Relaxed crystal structures

Hf14Al28C35Cl (R3), no spin, relaxed in r2SCAN:
{"group": "R3", "cell": {"a": 8.801, "c": 41.162}, "sites": [["Cl", "3a", 0, 0, -0.0014], ["C", "9b", 0.2847, 0.8587, -0.0011], ["C", "9b", 0.7152, 0.1417, -0.0011], ["C", "3a", 0, 0, 0.4653], ["Hf", "3a", 0, 0, 0.3626], ["Hf", "9b", 0.2888, 0.8575, 0.3636], ["Hf", "9b", 0.405, 0.2842, 0.3669], ["Hf", "3a", 0, 0, 0.6341], ["Hf", "9b", 0.5976, 0.7174, 0.6313], ["Hf", "9b", 0.7099, 0.1401, 0.6344], ["Al", "3a", 0, 0, 0.0874], ["Al", "9b", 0.2911, 0.8576, 0.0848], ["Al", "9b", 0.7199, 0.1512, 0.0879], ["Al", "3a", 0, 0, 0.9124], ["Al", "9b", 0.2838, 0.8485, 0.9113], ["Al", "9b", 0.7121, 0.1326, 0.912], ["Al", "3a", 0, 0, 0.1886], ["Al", "9b", 0.288, 0.8544, 0.1985], ["Al", "9b", 0.7251, 0.1537, 0.1916], ["Al", "3a", 0, 0, 0.8117], ["Al", "9b", 0.3015, 0.8703, 0.8119], ["Al", "9b", 0.7162, 0.1201, 0.8146], ["C", "3a", 0, 0, 0.1359], ["C", "9b", 0.1811, 0.4792, 0.1331], ["C", "9b", 0.7329, 0.1573, 0.136], ["C", "3a", 0, 0, 0.8647], ["C", "9b", 0.2941, 0.862, 0.8631], ["C", "9b", 0.7142, 0.1368, 0.8639], ["C", "3a", 0, 0, 0.265], ["C", "9b", 0.2865, 0.8581, 0.2626], ["C", "9b", 0.7171, 0.1457, 0.2655], ["C", "3a", 0, 0, 0.7333], ["C", "9b", 0.2884, 0.8589, 0.7334], ["C", "9b", 0.714, 0.1405, 0.7329]]}

Hf14Al28C35O (R3), no spin, relaxed in r2SCAN:
{"group": "R3", "cell": {"a": 8.754, "c": 41.017}, "sites": [["O", "3a", 0, 0, -0.001], ["C", "9b", 0.2836, 0.8583, -0.0009], ["C", "9b", 0.7161, 0.1424, -0.001], ["C", "3a", 0, 0, 0.4652], ["Hf", "3a", 0, 0, 0.363], ["Hf", "9b", 0.2868, 0.8563, 0.364], ["Hf", "9b", 0.4202, 0.2861, 0.3653], ["Hf", "3a", 0, 0, 0.634], ["Hf", "9b", 0.5799, 0.7148, 0.6334], ["Hf", "9b", 0.7125, 0.142, 0.6344], ["Al", "3a", 0, 0, 0.0879], ["Al", "9b", 0.2897, 0.8562, 0.0843], ["Al", "9b", 0.7186, 0.1473, 0.0877], ["Al", "3a", 0, 0, 0.9123], ["Al", "9b", 0.2842, 0.8515, 0.912], ["Al", "9b", 0.7142, 0.1347, 0.9128], ["Al", "3a", 0, 0, 0.1892], ["Al", "9b", 0.2878, 0.8542, 0.1991], ["Al", "9b", 0.7254, 0.1536, 0.1916], ["Al", "3a", 0, 0, 0.8113], ["Al", "9b", 0.3035, 0.8723, 0.8121], ["Al", "9b", 0.7161, 0.1202, 0.8147], ["C", "3a", 0, 0, 0.1362], ["C", "9b", 0.1803, 0.4786, 0.1329], ["C", "9b", 0.7335, 0.157, 0.1359], ["C", "3a", 0, 0, 0.8647], ["C", "9b", 0.2941, 0.8622, 0.8635], ["C", "9b", 0.7144, 0.1368, 0.8644], ["C", "3a", 0, 0, 0.2654], ["C", "9b", 0.2878, 0.8595, 0.2638], ["C", "9b", 0.7163, 0.1459, 0.2661], ["C", "3a", 0, 0, 0.7333], ["C", "9b", 0.2885, 0.8582, 0.7332], ["C", "9b", 0.712, 0.1382, 0.7321]]}

Hf2Al4C5 (R-3m), relaxed in PBEsol:
{"group": "R-3m", "cell": {"a": 3.311, "c": 40.669}, "sites": [["Hf", "6c", 0, 0, 0.3658], ["Al", "6c", 0, 0, 0.0881], ["Al", "6c", 0, 0, 0.1895], ["C", "3a", 0, 0, 0], ["C", "6c", 0, 0, 0.1359], ["C", "6c", 0, 0, 0.2674]]}
